Relaxed structures: R-3m CdCl2(0001) on R-3 NaBiO3(0001)

7 cells of CdCl2(0001) on 3 of NaBiO3(0001), with [5-4-10] along [10-10]; the film is strained by −4.9% and −4.9% in the plane and +5.2% along its normal. The learned potential PET-MAD placed the film on the substrate, for up to three pairs of terminations. DFT then relaxed up to 6 Å on each side of the interface, with the rest of the substrate held and the rest of the film rigid, and the same atoms of each slab alone.

The interface (24 Bi, 28 Cd, 56 Cl, 24 Na and 72 O atoms), relaxed in r2SCAN+rVV10:
204
Lattice="0 9.6631 0 -8.3685 -4.8316 0 0 0 57.6" pbc="T T F"
Na -5.58 -0.002 7.061
Na -2.791 4.829 7.061
Na -0.001 9.661 7.061
O -7.279 -3.023 7.789
O -4.554 -1.851 7.789
O -7.692 0.036 7.789
O -2.113 0.036 7.789
O -4.49 1.809 7.789
O -7.344 2.981 7.789
O -1.765 2.981 7.789
O -4.902 4.868 7.789
O -1.7 6.64 7.789
Bi -5.578 3.22 8.884
Bi 0.001 3.22 8.884
Bi -2.789 8.052 8.884
Bi -8.367 1.61 9.054
Bi -2.788 1.61 9.054
Bi -5.578 6.442 9.054
O -6.678 -1.796 10.16
O -3.473 -0.055 10.16
O -6.584 1.847 10.159
O -1.004 1.847 10.159
O -3.888 3.036 10.16
O -6.263 4.776 10.16
O -0.684 4.776 10.16
O -3.794 6.679 10.159
O -1.099 7.868 10.16
Na -5.58 -0.001 11.178
Na -0.001 -0.001 11.178
Na -2.791 4.83 11.178
Na -2.789 -1.611 12.049
Na -5.579 3.221 12.049
Na 0 3.221 12.049
O -7.396 -3.474 13.042
O -4.889 -1.521 13.042
O -7.241 0.163 13.042
O -1.662 0.163 13.042
O -4.606 1.358 13.042
O -7.679 3.31 13.042
O -2.1 3.311 13.042
O -4.452 4.995 13.042
O -1.817 6.189 13.042
Bi -5.579 -3.221 14.052
Bi -2.789 1.61 14.052
Bi 0 6.442 14.052
Bi -5.579 0 14.403
Bi 0 0 14.403
Bi -2.789 4.832 14.403
O -6.269 -1.7 15.413
O -3.762 0.253 15.413
O -6.707 1.447 15.413
O -1.127 1.447 15.413
O -3.479 3.132 15.413
O -6.552 5.084 15.413
O -0.973 5.084 15.413
O -3.917 6.279 15.413
O -0.69 7.963 15.413
Na -2.789 -1.611 16.406
Na -5.579 3.221 16.406
Na 0 3.221 16.406
Na -5.579 -3.221 17.26
Na -2.789 1.61 17.26
Na 0 6.442 17.26
O -7.679 -3.132 18.252
O -4.452 -1.447 18.252
O -7.396 -0.253 18.252
O -1.817 -0.253 18.252
O -4.889 1.7 18.252
O -7.241 3.384 18.252
O -1.662 3.385 18.252
O -4.606 4.579 18.252
O -2.1 6.532 18.252
Bi -5.579 0 19.262
Bi 0 0 19.262
Bi -2.789 4.832 19.262
Bi -2.789 -1.611 19.613
Bi -5.579 3.221 19.613
Bi 0 3.221 19.613
O -6.552 -1.358 20.624
O -3.917 -0.163 20.624
O -6.269 1.521 20.624
O -0.69 1.521 20.624
O -3.762 3.474 20.624
O -6.707 4.668 20.624
O -1.127 4.668 20.624
O -3.479 6.353 20.624
O -0.973 8.306 20.624
Na -5.579 -3.22 21.616
Na -2.788 1.609 21.617
Na 0 6.442 21.615
Na -5.578 0.006 22.494
Na -8.36 4.83 22.497
Na -2.789 4.827 22.496
O -7.275 -3.038 23.525
O -4.578 -1.846 23.502
O -7.668 0.047 23.529
O -2.099 0.06 23.499
O -4.482 1.795 23.525
O -7.352 2.983 23.518
O -1.778 2.991 23.528
O -4.89 4.879 23.52
O -1.683 6.622 23.497
Bi -8.364 -1.611 24.636
Bi -5.575 3.221 24.632
Bi -2.785 8.051 24.587
Bi -8.365 1.611 24.793
Bi -2.782 1.609 24.797
Bi -5.576 6.442 24.794
O -6.665 -1.821 25.897
O -3.451 -0.051 25.866
O -6.612 1.867 25.901
O -1.023 1.85 25.897
O -3.88 3.003 25.9
O -6.238 4.796 25.898
O -0.67 4.798 25.889
O -3.8 6.684 25.858
O -1.097 7.856 25.861
Na -5.562 0.007 26.544
Na -8.366 4.818 26.604
Na -2.797 4.835 26.583
Cl -7.75 -3.526 29.127
Cl -2.974 0.633 29.093
Cl -5.357 3.378 29.125
Cl -4.182 6.811 29.112
Cl -0.558 7.508 29.107
Cl -6.571 -0.077 29.16
Cl -1.774 4.076 29.15
Cd -2.574 -1.452 30.592
Cd -6.144 -2.155 30.676
Cd -4.947 1.323 30.662
Cd -1.386 1.977 30.654
Cd -7.345 4.053 30.662
Cd -3.786 4.757 30.683
Cd -0.194 5.468 30.699
Cl -8.156 -1.464 32.18
Cl -4.546 -0.759 32.175
Cl -0.986 -0.094 32.172
Cl -6.944 1.991 32.208
Cl -3.356 2.69 32.207
Cl -5.776 5.446 32.214
Cl -2.192 6.163 32.189
Cl -6.156 -2.143 35.212
Cl -2.569 -1.453 35.212
Cl -4.96 1.308 35.212
Cl -1.374 1.998 35.212
Cl -7.351 4.069 35.212
Cl -3.765 4.759 35.212
Cl -0.178 5.45 35.212
Cd -8.148 -1.454 36.75
Cd -4.562 -0.763 36.75
Cd -0.975 -0.073 36.75
Cd -6.953 1.998 36.75
Cd -3.366 2.688 36.75
Cd -5.757 5.449 36.75
Cd -2.171 6.139 36.75
Cl -7.75 -3.524 38.287
Cl -6.555 -0.073 38.287
Cl -2.968 0.617 38.287
Cl -5.359 3.378 38.287
Cl -1.773 4.068 38.287
Cl -4.164 6.829 38.287
Cl -0.577 7.519 38.287
Cl -8.148 -1.453 41.304
Cl -4.562 -0.762 41.304
Cl -0.975 -0.072 41.304
Cl -6.953 1.998 41.304
Cl -3.366 2.689 41.304
Cl -5.757 5.45 41.304
Cl -2.171 6.14 41.304
Cd -7.75 -3.524 42.843
Cd -6.554 -0.073 42.843
Cd -2.968 0.617 42.843
Cd -5.359 3.378 42.843
Cd -1.772 4.068 42.843
Cd -4.163 6.829 42.843
Cd -0.577 7.519 42.843
Cl -6.156 -2.144 44.379
Cl -2.57 -1.454 44.379
Cl -4.961 1.307 44.379
Cl -1.374 1.997 44.379
Cl -7.352 4.068 44.379
Cl -3.765 4.758 44.379
Cl -0.179 5.449 44.379
Cl -7.744 -3.528 47.428
Cl -6.549 -0.077 47.428
Cl -2.962 0.613 47.428
Cl -5.353 3.374 47.428
Cl -1.767 4.064 47.428
Cl -4.158 6.825 47.428
Cl -0.571 7.515 47.428
Cd -6.153 -2.147 48.96
Cd -2.567 -1.456 48.96
Cd -4.957 1.305 48.96
Cd -1.371 1.995 48.96
Cd -7.348 4.066 48.96
Cd -3.762 4.756 48.96
Cd -0.175 5.446 48.96
Cl -8.145 -1.459 50.5
Cl -4.559 -0.769 50.5
Cl -0.972 -0.078 50.5
Cl -6.95 1.992 50.5
Cl -3.363 2.683 50.5
Cl -5.754 5.443 50.5
Cl -2.168 6.134 50.5

The strained slab of R-3m CdCl2(0001) alone (28 Cd and 56 Cl atoms), relaxed in r2SCAN+rVV10:
84
Lattice="0 9.6631 0 -8.3685 -4.8316 0 0 0 34.56" pbc="T T F"
Cl -7.74 -3.519 6.58
Cl -6.544 -0.068 6.58
Cl -2.958 0.622 6.58
Cl -5.349 3.383 6.58
Cl -1.762 4.074 6.58
Cl -4.153 6.834 6.58
Cl -0.567 7.525 6.58
Cd -6.145 -2.137 8.122
Cd -2.558 -1.447 8.122
Cd -4.949 1.314 8.122
Cd -1.363 2.004 8.122
Cd -7.34 4.075 8.122
Cd -3.754 4.765 8.122
Cd -0.167 5.455 8.122
Cl -8.135 -1.447 9.655
Cl -4.549 -0.757 9.655
Cl -0.962 -0.066 9.655
Cl -6.94 2.004 9.655
Cl -3.353 2.695 9.655
Cl -5.744 5.455 9.655
Cl -2.158 6.146 9.655
Cl -6.143 -2.135 12.692
Cl -2.557 -1.445 12.692
Cl -4.948 1.316 12.692
Cl -1.361 2.006 12.692
Cl -7.339 4.077 12.692
Cl -3.752 4.767 12.692
Cl -0.166 5.458 12.692
Cd -8.136 -1.446 14.23
Cd -4.549 -0.755 14.23
Cd -0.963 -0.065 14.23
Cd -6.94 2.006 14.23
Cd -3.354 2.696 14.23
Cd -5.745 5.457 14.23
Cd -2.158 6.147 14.23
Cl -7.738 -3.516 15.767
Cl -6.542 -0.065 15.767
Cl -2.956 0.625 15.767
Cl -5.347 3.386 15.767
Cl -1.76 4.076 15.767
Cl -4.151 6.837 15.767
Cl -0.565 7.527 15.767
Cl -8.136 -1.445 18.785
Cl -4.549 -0.754 18.785
Cl -0.963 -0.064 18.785
Cl -6.94 2.007 18.785
Cl -3.354 2.697 18.785
Cl -5.745 5.458 18.785
Cl -2.158 6.148 18.785
Cd -7.737 -3.516 20.323
Cd -6.542 -0.065 20.323
Cd -2.955 0.625 20.323
Cd -5.346 3.386 20.323
Cd -1.76 4.076 20.323
Cd -4.151 6.837 20.323
Cd -0.564 7.527 20.323
Cl -6.144 -2.136 21.86
Cl -2.557 -1.446 21.86
Cl -4.948 1.315 21.86
Cl -1.362 2.006 21.86
Cl -7.339 4.076 21.86
Cl -3.753 4.766 21.86
Cl -0.166 5.457 21.86
Cl -7.732 -3.52 24.909
Cl -6.537 -0.069 24.909
Cl -2.95 0.621 24.909
Cl -5.341 3.382 24.909
Cl -1.754 4.072 24.909
Cl -4.146 6.833 24.909
Cl -0.559 7.523 24.909
Cd -6.141 -2.139 26.44
Cd -2.554 -1.448 26.44
Cd -4.945 1.313 26.44
Cd -1.359 2.003 26.44
Cd -7.336 4.074 26.44
Cd -3.75 4.764 26.44
Cd -0.163 5.454 26.44
Cl -8.133 -1.451 27.98
Cl -4.546 -0.761 27.98
Cl -0.96 -0.07 27.98
Cl -6.937 2 27.98
Cl -3.351 2.691 27.98
Cl -5.742 5.451 27.98
Cl -2.155 6.142 27.98
